Relaxed structures: InAs0.4375Sb0.5625/InAs0.3125Sb0.6875 on InAs0.4375Sb0.5625(001)

Each layer is strained to the substrate's lattice, and an alloy is one quasirandom cell.

A superlattice of the two layers (As18In48Sb30), relaxed in r2SCAN:
96
Lattice="8.9576 0 0 0 8.9576 0 0 0 38.3193" pbc="T T T"
In 0.017 4.491 0.567
In 4.472 4.557 0.688
In 0.066 8.947 0.713
In 4.396 8.902 0.834
As 2.194 0.008 2.313
Sb 2.203 4.481 2.299
Sb 6.762 4.474 2.311
Sb 6.749 8.956 2.376
In 2.203 6.817 3.848
In 2.167 2.154 3.89
In 6.819 2.25 4.047
In 6.743 6.699 4.014
As 0.071 2.226 5.532
Sb 4.435 2.23 5.562
Sb 0.058 6.724 5.624
Sb 4.414 6.727 5.572
In 0.113 4.349 7.137
In 0.1 0.123 7.153
In 4.354 4.473 7.241
In 4.37 0.005 7.257
As 2.2 0.035 8.774
Sb 6.747 0.039 8.752
As 2.198 4.441 8.772
Sb 6.745 4.442 8.751
In 2.148 6.714 10.194
In 2.227 2.242 10.293
In 6.838 6.729 10.367
In 6.718 2.229 10.47
As 0.047 2.232 11.843
As 4.423 2.223 11.83
As 0.067 6.731 11.846
Sb 4.441 6.724 11.853
In 0.104 0.009 13.333
In 0.025 4.477 13.284
In 4.36 0.115 13.432
In 4.463 4.355 13.384
Sb 6.742 0.047 14.934
As 2.2 0.058 14.969
Sb 2.21 4.441 15.017
Sb 6.754 4.427 15.003
In 2.254 6.838 16.474
In 2.125 2.138 16.632
In 6.694 6.75 16.572
In 6.852 2.195 16.727
Sb 4.457 2.181 18.228
Sb 0.03 6.766 18.162
Sb 4.44 6.775 18.232
As 0.041 2.176 18.281
In 0.031 4.419 19.701
In 4.453 4.471 19.823
In 0.074 0.037 19.876
In 4.389 0.008 19.998
Sb 6.762 4.489 21.412
Sb 2.198 4.481 21.457
As 2.191 8.944 21.493
Sb 6.75 8.952 21.53
In 2.147 2.152 23.018
In 6.831 2.284 23.124
In 2.209 6.792 23.073
In 6.742 6.68 23.174
As 0.045 2.252 24.636
Sb 4.454 2.25 24.612
As 0.031 6.708 24.626
As 4.445 6.7 24.578
In 0.093 4.488 26.137
In 4.477 8.85 26.119
In 0.008 8.954 26.065
In 4.378 4.576 26.193
As 2.224 4.498 27.738
Sb 6.726 4.497 27.762
Sb 2.229 8.945 27.762
Sb 6.733 8.941 27.754
In 2.24 2.35 29.307
In 2.23 6.614 29.328
In 6.715 2.228 29.426
In 6.725 6.731 29.452
Sb 0.039 2.243 31.061
Sb 4.437 2.245 31.058
Sb 0.041 6.713 31.051
Sb 4.437 6.714 31.064
In 4.491 4.476 32.742
In 8.943 4.497 32.721
In 0.127 8.937 32.742
In 4.349 0.003 32.762
Sb 6.728 8.934 34.291
Sb 2.226 4.5 34.378
Sb 6.73 4.506 34.425
As 2.225 8.93 34.364
In 2.15 2.141 35.891
In 6.831 2.188 35.986
In 2.252 6.808 35.993
In 6.699 6.779 36.085
As 0.04 2.191 37.499
Sb 4.461 2.197 37.489
As 0.025 6.771 37.484
As 4.449 6.779 37.546
